Relaxed structures from a DFT study of interstitial H at the metastable form of the coincidence interface of Al-terminated θ-CuAl2(001) with Ta-terminated WC-type TaN(0001)

They can include metastable forms and reference structures, such as a clean host or a free molecule. Learned potentials proposed many of the starting structures, and made any amorphous part.

A slab (Al62Cu31HN45Ta60), relaxed in r2SCAN with the first 48 atoms held:
199
Lattice="6.0007 6.0007 0 -12.0015 6.0007 0 0 0 35.87" pbc="T T F"
N 1.967 2.003 13.746
N -9.244 5.205 13.701
N -1.64 5.608 13.749
N 5.959 5.995 13.748
N -4.458 6.418 13.737
N -7.236 7.208 13.728
N -5.248 9.198 13.729
N -0.849 2.811 13.8
N -3.647 3.6 13.75
N 3.955 4.006 13.758
N -6.449 4.395 13.77
N 1.171 4.793 13.791
N 3.167 6.791 13.792
N 0.359 7.603 13.777
N -2.434 8.411 13.771
Ta -2.058 4.021 15.233
Ta -4.83 4.807 15.187
Ta -7.667 5.622 15.172
Ta -0.032 5.969 15.22
Ta -10.415 6.375 15.155
Ta -2.847 6.792 15.186
Ta 1.994 7.993 15.224
Ta -8.406 8.381 15.191
Ta -3.663 9.628 15.174
Ta -6.42 10.367 15.196
Ta -1.217 1.165 15.271
Ta 0.796 3.179 15.269
Ta 2.786 5.175 15.32
Ta -5.641 7.603 15.251
Ta -0.816 8.777 15.311
Cu -6.507 4.689 17.241
Cu -2.725 8.471 17.238
Cu -9.609 7.434 17.337
Cu -5.468 11.582 17.341
Cu -2.266 2.542 17.418
Cu -0.575 4.23 17.422
Al -4.4 3.554 17.631
Al -8.997 4.958 17.6
Al -4.42 6.395 17.588
Al -1.588 6.365 17.612
Al 1.157 6.792 17.597
Al -7.696 9.639 17.56
Al -7.13 7.01 17.697
Al -5.054 9.099 17.7
Al 0.059 1.906 17.804
Al 1.781 4.058 17.799
Al 3.898 6.176 17.794
Al -0.806 8.773 18.719
Ta -1.244 1.205 6.514
Ta 0.756 3.206 6.513
Ta -2.042 4.003 6.514
Ta -4.841 4.802 6.507
Ta 2.757 5.206 6.514
Ta -7.642 5.603 6.5
Ta -0.041 6.003 6.515
Ta -10.445 6.406 6.503
Ta -2.84 6.802 6.507
Ta -5.642 7.604 6.5
Ta 1.959 8.003 6.515
Ta -8.445 8.406 6.504
Ta -0.84 8.802 6.508
Ta -3.642 9.604 6.5
Ta -6.445 10.406 6.504
N 1.955 2.007 7.98
N -0.843 2.805 7.989
N -3.642 3.603 7.987
N 3.955 4.007 7.981
N -6.442 4.402 7.979
N 1.157 4.805 7.99
N -9.245 5.205 7.973
N -1.641 5.603 7.987
N 5.955 6.007 7.98
N -4.442 6.403 7.978
N 3.157 6.805 7.99
N -7.245 7.206 7.973
N 0.359 7.604 7.988
N -2.441 8.404 7.979
N -5.245 9.206 7.973
Ta -1.239 1.199 9.416
Ta 0.762 3.2 9.415
Ta -2.037 3.998 9.415
Ta -4.837 4.797 9.405
Ta 2.762 5.2 9.417
Ta -7.637 5.598 9.396
Ta -0.036 5.998 9.416
Ta -10.44 6.4 9.399
Ta -2.836 6.798 9.405
Ta -5.637 7.599 9.397
Ta 1.964 7.998 9.416
Ta -8.439 8.401 9.401
Ta -0.836 8.798 9.409
Ta -3.637 9.599 9.396
Ta -6.439 10.401 9.402
N -9.241 5.202 10.846
N 1.957 2.007 10.859
N -0.841 2.802 10.879
N -3.64 3.599 10.87
N 3.957 4.005 10.863
N -6.441 4.398 10.861
N 1.161 4.802 10.88
N -1.638 5.602 10.87
N 5.956 6.005 10.86
N -4.441 6.402 10.858
N 3.16 6.801 10.881
N -7.241 7.203 10.851
N 0.36 7.602 10.875
N -2.436 8.402 10.861
N -5.242 9.202 10.851
Ta -1.239 1.2 12.337
Ta 0.761 3.2 12.336
Ta -2.037 3.999 12.325
Ta -4.84 4.798 12.311
Ta 2.763 5.2 12.34
Ta -7.637 5.597 12.295
Ta -0.035 6 12.329
Ta -10.441 6.402 12.293
Ta -2.837 6.801 12.31
Ta -5.639 7.6 12.303
Ta 1.962 7.997 12.33
Ta -8.439 8.402 12.305
Ta -0.837 8.799 12.333
Ta -3.636 9.598 12.295
Ta -6.441 10.401 12.306
Cu -3.442 1.899 19.336
Cu -8.812 8.338 19.327
Cu -6.383 10.778 19.316
Cu -5.923 5.182 19.437
Cu 0.029 5.399 19.355
Cu -3.208 7.899 19.449
Al -1.927 3.872 19.842
Al -10.265 6.23 19.898
Al -1.148 1.06 20.348
Al 0.888 3.115 20.382
Al -8.306 4.269 20.605
Al -7.061 7.114 20.64
Al -5.143 9.062 20.633
Al -5.162 3.079 20.742
Al 3.758 4.214 20.726
Al -3.869 5.839 20.715
Al 1.905 6.041 20.735
Al -1.122 7.133 20.761
Cu -3.062 2.154 21.675
Cu -0.19 5.051 21.725
Cu -9.172 8.042 21.659
Cu -6.07 11.166 21.667
Cu -6.143 5.1 21.811
Cu -3.156 8.105 21.821
Al 0.839 1.164 22.885
Al -1.066 3.042 22.926
Al 1.869 4.121 22.935
Al 3.857 6.087 22.924
Al -7.062 9.057 22.903
Al -4.073 10.205 22.948
Al -4.074 4.177 23.003
Al -8.187 6.05 22.983
Al -2.209 6.045 23.039
Al -5.186 7.111 22.977
Al 0.777 7.15 22.964
Al -1.144 9.093 23.004
Cu -3.122 2.091 24.066
Cu -9.123 8.113 24.077
Cu -6.139 11.162 24.102
Cu -0.172 5.098 24.179
Cu -3.182 8.102 24.226
Cu -6.16 5.098 24.257
Al -5.186 2.995 25.165
Al 3.821 4.147 25.187
Al 1.869 6.039 25.213
Al -5.247 9.121 25.168
Al 0.825 3.034 25.269
Al -2.167 4.117 25.285
Al -10.073 6.103 25.253
Al -7.113 7.145 25.284
Al -1.166 7.13 25.34
Al -1.096 1.172 25.377
Al -8.261 4.13 25.42
Al -4.118 6.01 25.407
Cu -3.219 2.018 26.514
Cu -3.446 8.105 26.628
Cu -9.035 8.19 26.618
Cu -6.181 11.089 26.583
Cu -6.164 4.815 26.741
Cu -0.127 5.177 26.781
Al -3.832 4.126 27.453
Al 0.322 7.827 27.497
Al 0.965 1.021 27.615
Al -8.158 6.062 27.566
Al -6.209 8.532 27.569
Al -1.238 3.066 27.734
Al -4.152 10.356 27.717
Al -2.204 6.274 27.794
Al 1.379 3.568 27.929
Cu 4.471 6.681 27.947
Al 3.937 4.254 27.959
Al 2.102 6.085 27.958
Al -1.708 9.315 28.095
Al -4.925 6.348 28.177
H -1.578 1.897 29.049
Al -3.776 8.291 29.353

A slab (Al62Cu31HN45Ta60), relaxed in r2SCAN with the first 48 atoms held:
199
Lattice="6.0007 6.0007 0 -12.0015 6.0007 0 0 0 35.87" pbc="T T F"
N 1.967 2.003 13.746
N -9.244 5.205 13.701
N -1.64 5.608 13.749
N 5.959 5.995 13.748
N -4.458 6.418 13.737
N -7.236 7.208 13.728
N -5.248 9.198 13.729
N -0.849 2.811 13.8
N -3.647 3.6 13.75
N 3.955 4.006 13.758
N -6.449 4.395 13.77
N 1.171 4.793 13.791
N 3.167 6.791 13.792
N 0.359 7.603 13.777
N -2.434 8.411 13.771
Ta -2.058 4.021 15.233
Ta -4.83 4.807 15.187
Ta -7.667 5.622 15.172
Ta -0.032 5.969 15.22
Ta -10.415 6.375 15.155
Ta -2.847 6.792 15.186
Ta 1.994 7.993 15.224
Ta -8.406 8.381 15.191
Ta -3.663 9.628 15.174
Ta -6.42 10.367 15.196
Ta -1.217 1.165 15.271
Ta 0.796 3.179 15.269
Ta 2.786 5.175 15.32
Ta -5.641 7.603 15.251
Ta -0.816 8.777 15.311
Cu -6.507 4.689 17.241
Cu -2.725 8.471 17.238
Cu -9.609 7.434 17.337
Cu -5.468 11.582 17.341
Cu -2.266 2.542 17.418
Cu -0.575 4.23 17.422
Al -4.4 3.554 17.631
Al -8.997 4.958 17.6
Al -4.42 6.395 17.588
Al -1.588 6.365 17.612
Al 1.157 6.792 17.597
Al -7.696 9.639 17.56
Al -7.13 7.01 17.697
Al -5.054 9.099 17.7
Al 0.059 1.906 17.804
Al 1.781 4.058 17.799
Al 3.898 6.176 17.794
Al -0.806 8.773 18.719
Ta -1.244 1.205 6.514
Ta 0.756 3.206 6.513
Ta -2.041 4.003 6.514
Ta -4.84 4.802 6.507
Ta 2.757 5.206 6.514
Ta -7.642 5.603 6.5
Ta -0.041 6.003 6.515
Ta -10.445 6.406 6.503
Ta -2.84 6.802 6.507
Ta -5.642 7.604 6.5
Ta 1.959 8.003 6.515
Ta -8.445 8.406 6.504
Ta -0.84 8.802 6.508
Ta -3.642 9.604 6.5
Ta -6.445 10.406 6.504
N 1.955 2.007 7.98
N -0.843 2.805 7.99
N -3.642 3.603 7.987
N 3.955 4.007 7.981
N -6.442 4.402 7.979
N 1.157 4.805 7.99
N -9.245 5.205 7.973
N -1.641 5.603 7.987
N 5.955 6.007 7.98
N -4.442 6.403 7.978
N 3.157 6.805 7.99
N -7.245 7.206 7.973
N 0.359 7.604 7.988
N -2.441 8.404 7.979
N -5.245 9.206 7.973
Ta -1.239 1.199 9.416
Ta 0.762 3.2 9.416
Ta -2.037 3.998 9.415
Ta -4.837 4.797 9.405
Ta 2.762 5.2 9.417
Ta -7.637 5.598 9.396
Ta -0.036 5.998 9.416
Ta -10.44 6.4 9.399
Ta -2.836 6.798 9.405
Ta -5.637 7.599 9.397
Ta 1.964 7.998 9.416
Ta -8.439 8.401 9.401
Ta -0.836 8.798 9.409
Ta -3.637 9.599 9.396
Ta -6.439 10.401 9.402
N -9.241 5.202 10.846
N 1.957 2.007 10.859
N -0.841 2.802 10.879
N -3.64 3.599 10.87
N 3.957 4.005 10.863
N -6.441 4.398 10.861
N 1.161 4.802 10.88
N -1.638 5.602 10.87
N 5.956 6.005 10.86
N -4.441 6.402 10.858
N 3.16 6.801 10.881
N -7.241 7.203 10.851
N 0.36 7.602 10.875
N -2.436 8.402 10.861
N -5.242 9.202 10.851
Ta -1.239 1.2 12.337
Ta 0.761 3.2 12.336
Ta -2.037 3.999 12.325
Ta -4.84 4.798 12.311
Ta 2.763 5.2 12.34
Ta -7.637 5.597 12.295
Ta -0.035 6 12.329
Ta -10.441 6.402 12.293
Ta -2.836 6.801 12.31
Ta -5.639 7.6 12.303
Ta 1.962 7.997 12.33
Ta -8.439 8.402 12.305
Ta -0.837 8.799 12.333
Ta -3.636 9.598 12.295
Ta -6.441 10.401 12.306
Cu -3.44 1.908 19.337
Cu 0.029 5.402 19.347
Cu -8.822 8.329 19.334
Cu -6.387 10.775 19.312
Cu -3.213 7.89 19.439
Cu -5.95 5.181 19.453
Al -1.935 3.882 19.861
Al -10.267 6.224 19.898
Al -1.152 1.063 20.349
Al 0.884 3.109 20.382
Al -8.302 4.271 20.613
Al -5.15 9.039 20.619
Al -5.157 3.082 20.746
Al 3.756 4.2 20.724
Al -3.885 5.837 20.712
Al 1.915 6.038 20.719
Al -7.075 7.107 20.663
Al -1.119 7.138 20.751
Cu -6.06 11.155 21.645
Cu -3.07 2.138 21.69
Cu -0.18 5.061 21.699
Cu -9.187 8.03 21.679
Cu -6.139 5.092 21.835
Cu -3.154 8.096 21.809
Al 0.812 1.159 22.891
Al -1.068 3.053 22.887
Al 1.875 4.111 22.93
Al 3.861 6.075 22.915
Al -7.079 9.014 22.892
Al -4.06 10.179 22.929
Al -4.057 4.159 23.015
Al -8.187 6.035 23.011
Al -2.202 6.043 23.017
Al -5.175 7.091 22.992
Al 0.809 7.158 22.961
Al -1.132 9.079 23.006
Cu -6.126 11.114 24.042
Cu -3.084 2.07 24.114
Cu -0.147 5.117 24.125
Cu -9.16 8.082 24.116
Cu -3.164 8.09 24.219
Cu -6.155 5.078 24.291
Al -5.259 9.047 25.124
Al -5.129 2.989 25.192
Al -2.138 4.141 25.238
Al 3.819 4.107 25.169
Al 1.898 6.032 25.224
Al 0.78 3.065 25.26
Al -10.094 6.062 25.285
Al -7.154 7.115 25.323
Al -1.126 7.147 25.301
Al -1.052 1.112 25.362
Al -4.108 6 25.41
Al -2.237 10.111 25.439
Cu -6.157 10.995 26.467
Cu -3.144 1.976 26.625
Cu -3.435 8.086 26.623
Cu -0.072 5.221 26.707
Cu -9.114 8.13 26.662
Cu -6.123 4.753 26.793
Al -1.125 3.069 27.529
Al -3.744 4.123 27.464
Al 0.346 7.807 27.489
Al -8.117 6.041 27.625
Al -6.141 8.526 27.589
Al 0.913 0.934 27.75
Al -2.157 6.278 27.747
Al -4.122 10.329 27.651
Al 1.367 3.582 27.929
Al 3.95 4.196 27.899
Cu 4.524 6.604 27.93
Al 2.138 6.068 28.023
Al -1.698 9.274 28.121
Al -4.881 6.318 28.198
H -0.256 0.553 29.045
Al -3.788 8.303 29.353

A slab (Al62Cu31HN45Ta60), relaxed in r2SCAN with the first 48 atoms held:
199
Lattice="6.0007 6.0007 0 -12.0015 6.0007 0 0 0 35.87" pbc="T T F"
N 1.967 2.003 13.746
N -9.244 5.205 13.701
N -1.64 5.608 13.749
N 5.959 5.995 13.748
N -4.458 6.418 13.737
N -7.236 7.208 13.728
N -5.248 9.198 13.729
N -0.849 2.811 13.8
N -3.647 3.6 13.75
N 3.955 4.006 13.758
N -6.449 4.395 13.77
N 1.171 4.793 13.791
N 3.167 6.791 13.792
N 0.359 7.603 13.777
N -2.434 8.411 13.771
Ta -2.058 4.021 15.233
Ta -4.83 4.807 15.187
Ta -7.667 5.622 15.172
Ta -0.032 5.969 15.22
Ta -10.415 6.375 15.155
Ta -2.847 6.792 15.186
Ta 1.994 7.993 15.224
Ta -8.406 8.381 15.191
Ta -3.663 9.628 15.174
Ta -6.42 10.367 15.196
Ta -1.217 1.165 15.271
Ta 0.796 3.179 15.269
Ta 2.786 5.175 15.32
Ta -5.641 7.603 15.251
Ta -0.816 8.777 15.311
Cu -6.507 4.689 17.241
Cu -2.725 8.471 17.238
Cu -9.609 7.434 17.337
Cu -5.468 11.582 17.341
Cu -2.266 2.542 17.418
Cu -0.575 4.23 17.422
Al -4.4 3.554 17.631
Al -8.997 4.958 17.6
Al -4.42 6.395 17.588
Al -1.588 6.365 17.612
Al 1.157 6.792 17.597
Al -7.696 9.639 17.56
Al -7.13 7.01 17.697
Al -5.054 9.099 17.7
Al 0.059 1.906 17.804
Al 1.781 4.058 17.799
Al 3.898 6.176 17.794
Al -0.806 8.773 18.719
H -5.257 9.217 5.383
Ta -1.243 1.204 6.515
Ta 0.758 3.204 6.513
Ta -2.042 4.004 6.513
Ta -4.841 4.801 6.508
Ta 2.758 5.205 6.516
Ta -7.639 5.6 6.499
Ta -0.042 6.004 6.514
Ta -10.441 6.412 6.504
Ta -2.836 6.798 6.508
Ta -5.644 7.578 6.5
Ta 1.959 8.003 6.511
Ta -8.451 8.403 6.505
Ta -0.84 8.802 6.51
Ta -3.616 9.606 6.499
Ta -6.46 10.423 6.506
N 1.956 2.006 7.98
N -0.843 2.806 7.99
N -3.64 3.601 7.987
N 3.951 4.01 7.979
N -6.441 4.401 7.98
N 1.156 4.805 7.99
N -9.243 5.207 7.97
N -1.642 5.604 7.986
N 5.952 6.012 7.979
N -4.442 6.398 7.977
N 3.157 6.805 7.99
N -7.247 7.204 7.971
N 0.36 7.602 7.989
N -2.436 8.403 7.978
N -5.244 9.206 7.961
Ta -1.239 1.2 9.417
Ta 0.762 3.2 9.416
Ta -2.037 3.998 9.415
Ta -4.836 4.796 9.407
Ta 2.762 5.2 9.419
Ta -7.637 5.598 9.397
Ta -0.036 5.998 9.416
Ta -10.44 6.4 9.4
Ta -2.836 6.799 9.406
Ta -5.638 7.6 9.394
Ta 1.965 7.997 9.416
Ta -8.438 8.401 9.402
Ta -0.835 8.797 9.411
Ta -3.638 9.599 9.393
Ta -6.439 10.401 9.4
N -9.241 5.201 10.845
N -7.24 7.203 10.85
N -5.242 9.202 10.849
N 1.958 2.006 10.858
N -0.841 2.802 10.879
N -3.64 3.599 10.87
N 3.957 4.005 10.863
N -6.44 4.397 10.862
N 1.161 4.802 10.88
N -1.639 5.602 10.87
N 5.956 6.004 10.859
N -4.441 6.403 10.858
N 3.16 6.801 10.881
N 0.36 7.602 10.876
N -2.437 8.402 10.861
Ta -1.239 1.201 12.338
Ta 0.761 3.2 12.337
Ta -2.037 3.999 12.325
Ta -4.84 4.798 12.311
Ta 2.763 5.199 12.34
Ta -7.637 5.597 12.295
Ta -0.035 6 12.329
Ta -10.441 6.402 12.294
Ta -2.837 6.801 12.311
Ta -5.639 7.6 12.303
Ta 1.962 7.997 12.33
Ta -8.439 8.402 12.305
Ta -0.837 8.799 12.334
Ta -3.636 9.598 12.295
Ta -6.441 10.401 12.305
Cu -3.441 1.901 19.334
Cu -8.818 8.333 19.333
Cu -6.384 10.774 19.312
Cu -5.936 5.184 19.445
Cu 0.03 5.398 19.354
Cu -3.204 7.894 19.445
Al -1.933 3.878 19.853
Al -10.264 6.223 19.894
Al -1.144 1.065 20.355
Al 0.887 3.114 20.382
Al -8.298 4.274 20.607
Al -5.141 9.049 20.623
Al -5.156 3.086 20.741
Al 3.761 4.207 20.725
Al -3.872 5.841 20.713
Al 1.912 6.041 20.727
Al -7.065 7.113 20.652
Al -1.115 7.138 20.757
Cu -3.069 2.148 21.678
Cu -0.178 5.061 21.72
Cu -9.177 8.04 21.674
Cu -6.059 11.156 21.65
Cu -6.133 5.1 21.825
Cu -3.148 8.107 21.817
Al 0.826 1.161 22.882
Al -1.071 3.05 22.893
Al 1.881 4.124 22.932
Al 3.864 6.084 22.91
Al -7.063 9.036 22.899
Al -4.058 10.194 22.935
Al -4.06 4.173 23.006
Al -8.175 6.049 22.999
Al -2.197 6.053 23.03
Al -5.169 7.103 22.986
Al 0.797 7.159 22.968
Al -1.132 9.094 23.009
Cu -3.108 2.089 24.089
Cu -9.138 8.107 24.094
Cu -6.12 11.13 24.067
Cu -0.147 5.112 24.158
Cu -3.161 8.106 24.23
Cu -6.145 5.096 24.279
Al -5.245 9.081 25.146
Al -5.149 3.005 25.191
Al 3.83 4.138 25.188
Al -2.166 4.156 25.231
Al 1.895 6.048 25.237
Al -10.056 6.07 25.245
Al -1.065 1.147 25.271
Al 0.803 3.052 25.267
Al -7.128 7.139 25.306
Al -1.133 7.146 25.321
Al -8.222 4.124 25.441
Al -4.112 6.034 25.419
Cu -6.139 11.017 26.528
Cu -3.201 2.02 26.59
Cu -3.431 8.121 26.636
Cu -9.089 8.17 26.621
Cu -0.093 5.199 26.747
Cu -6.121 4.806 26.778
Al -1.131 3.01 27.512
Al -3.739 4.163 27.456
Al 0.334 7.83 27.503
Al 0.898 1.003 27.586
Al -8.126 6.076 27.592
Al -6.13 8.528 27.595
Cu 4.451 6.592 27.723
Al -4.118 10.374 27.717
Al -2.154 6.328 27.787
Al 1.381 3.578 27.93
Al 3.954 4.193 27.94
Al 2.105 6.078 28.017
Al -1.687 9.322 28.117
Al -4.871 6.337 28.217
Al -3.761 8.319 29.364

A slab (Al62Cu31HN45Ta60), relaxed in r2SCAN with the first 48 atoms held:
199
Lattice="6.0007 6.0007 0 -12.0015 6.0007 0 0 0 35.87" pbc="T T F"
N 1.967 2.003 13.746
N -9.244 5.205 13.701
N -1.64 5.608 13.749
N 5.959 5.995 13.748
N -4.458 6.418 13.737
N -7.236 7.208 13.728
N -5.248 9.198 13.729
N -0.849 2.811 13.8
N -3.647 3.6 13.75
N 3.955 4.006 13.758
N -6.449 4.395 13.77
N 1.171 4.793 13.791
N 3.167 6.791 13.792
N 0.359 7.603 13.777
N -2.434 8.411 13.771
Ta -2.058 4.021 15.233
Ta -4.83 4.807 15.187
Ta -7.667 5.622 15.172
Ta -0.032 5.969 15.22
Ta -10.415 6.375 15.155
Ta -2.847 6.792 15.186
Ta 1.994 7.993 15.224
Ta -8.406 8.381 15.191
Ta -3.663 9.628 15.174
Ta -6.42 10.367 15.196
Ta -1.217 1.165 15.271
Ta 0.796 3.179 15.269
Ta 2.786 5.175 15.32
Ta -5.641 7.603 15.251
Ta -0.816 8.777 15.311
Cu -6.507 4.689 17.241
Cu -2.725 8.471 17.238
Cu -9.609 7.434 17.337
Cu -5.468 11.582 17.341
Cu -2.266 2.542 17.418
Cu -0.575 4.23 17.422
Al -4.4 3.554 17.631
Al -8.997 4.958 17.6
Al -4.42 6.395 17.588
Al -1.588 6.365 17.612
Al 1.157 6.792 17.597
Al -7.696 9.639 17.56
Al -7.13 7.01 17.697
Al -5.054 9.099 17.7
Al 0.059 1.906 17.804
Al 1.781 4.058 17.799
Al 3.898 6.176 17.794
Al -0.806 8.773 18.719
Ta -1.244 1.205 6.514
Ta 0.756 3.206 6.514
Ta -2.042 4.003 6.514
Ta -4.841 4.802 6.507
Ta 2.757 5.206 6.515
Ta -7.642 5.603 6.5
Ta -0.041 6.003 6.515
Ta -10.445 6.406 6.503
Ta -2.84 6.802 6.507
Ta -5.642 7.604 6.5
Ta 1.959 8.003 6.515
Ta -8.445 8.406 6.504
Ta -0.84 8.802 6.508
Ta -3.642 9.604 6.5
Ta -6.445 10.406 6.504
N 1.955 2.007 7.98
N -0.843 2.805 7.99
N -3.642 3.603 7.987
N 3.955 4.007 7.981
N -6.442 4.402 7.979
N 1.157 4.805 7.99
N -9.245 5.205 7.973
N -1.641 5.603 7.987
N 5.955 6.007 7.98
N -4.442 6.403 7.978
N 3.157 6.805 7.991
N -7.245 7.206 7.974
N 0.358 7.604 7.989
N -2.441 8.404 7.979
N -5.245 9.206 7.974
Ta -1.239 1.199 9.416
Ta 0.762 3.2 9.416
Ta -2.037 3.998 9.415
Ta -4.837 4.797 9.406
Ta 2.762 5.2 9.418
Ta -7.637 5.598 9.396
Ta -0.036 5.998 9.416
Ta -10.44 6.4 9.399
Ta -2.836 6.798 9.406
Ta -5.637 7.599 9.397
Ta 1.964 7.998 9.416
Ta -8.439 8.401 9.402
Ta -0.836 8.798 9.41
Ta -3.637 9.599 9.396
Ta -6.439 10.401 9.402
N -9.241 5.202 10.847
N 1.957 2.007 10.86
N -0.841 2.802 10.879
N -3.64 3.599 10.87
N 3.957 4.005 10.863
N -6.441 4.398 10.861
N 1.161 4.802 10.88
N -1.638 5.602 10.87
N 5.956 6.005 10.86
N -4.441 6.402 10.858
N 3.16 6.801 10.881
N -7.241 7.203 10.851
N 0.36 7.602 10.876
N -2.436 8.402 10.862
N -5.242 9.202 10.852
Ta -1.239 1.201 12.338
Ta 0.761 3.2 12.337
Ta -2.038 3.999 12.325
Ta -4.84 4.798 12.311
Ta 2.762 5.2 12.34
Ta -7.637 5.597 12.295
Ta -0.035 6 12.329
Ta -10.441 6.402 12.294
Ta -2.836 6.801 12.311
Ta -5.639 7.6 12.303
Ta 1.962 7.996 12.33
Ta -8.439 8.402 12.305
Ta -0.837 8.799 12.333
Ta -3.636 9.598 12.295
Ta -6.44 10.401 12.306
Cu -8.83 8.351 19.32
Cu -6.396 10.794 19.313
Cu -3.437 1.913 19.373
Cu -5.911 5.167 19.441
Cu 0.048 5.403 19.351
Cu -3.225 7.87 19.428
Al -1.907 3.865 19.833
Al -10.275 6.235 19.885
Al -1.171 1.077 20.391
Al 0.88 3.112 20.379
Al -8.321 4.277 20.577
Al -7.093 7.107 20.617
Al -5.159 9.059 20.603
Al 3.746 4.221 20.727
Al -3.858 5.795 20.723
Al -1.132 7.124 20.75
Al -5.186 3.063 20.78
Al 1.882 6.059 20.772
Cu -0.23 5.031 21.706
Cu -9.196 8.04 21.657
Cu -6.075 11.161 21.661
Cu -3.125 2.137 21.774
Cu -6.164 5.106 21.799
Cu -3.171 8.116 21.776
Al 0.806 1.157 22.876
Al 1.838 4.135 22.907
Al 3.863 6.115 22.933
Al -5.202 7.124 22.934
Al -7.063 9.038 22.859
Al -1.116 3.023 22.956
Al -2.252 6.039 23.015
Al -8.222 6.064 22.972
Al 0.768 7.159 23.045
Al -1.149 9.094 22.976
Al -4.107 10.195 22.951
Al -4.129 4.137 23.088
Cu -0.2 5.102 24.119
Cu -9.204 8.115 24.094
Cu -3.205 8.126 24.15
Cu -6.132 11.154 24.127
Cu -3.168 2.058 24.238
Cu -6.179 5.12 24.217
Al 3.772 4.178 24.946
Al 0.71 3.05 25.314
Al -2.28 4.143 25.292
Al -8.257 4.224 25.337
Al -10.15 6.151 25.313
Al -7.145 7.208 25.254
Al -1.171 7.19 25.308
Al -5.218 9.119 25.283
Al -5.247 3.056 25.416
Al 1.814 6.003 25.425
Al -4.142 6.096 25.37
Al -1.179 1.101 25.501
Cu -0.323 5.135 26.545
Cu -3.209 8.167 26.522
Cu -6.191 5.175 26.667
Cu -9.154 8.39 26.668
Cu -6.116 11.127 26.696
Cu -3.282 1.997 26.763
Al 3.55 4.828 27.342
Al -8.286 6.205 27.541
Al -6.771 8.768 27.471
Al 0.892 1.26 27.638
Al -4.072 4.215 27.58
Al 0.409 7.267 27.633
Al -1.314 3.217 27.674
Al -2.26 6.158 27.698
Al -1.286 9.278 27.736
Al -4.049 10.231 27.684
Al -4.966 6.919 27.917
Al 1.224 4.021 28.056
Cu -1.441 0.847 28.166
Al 2.325 6.373 29.033
Al -3.129 8.216 29.288
H 3.853 6.801 29.711
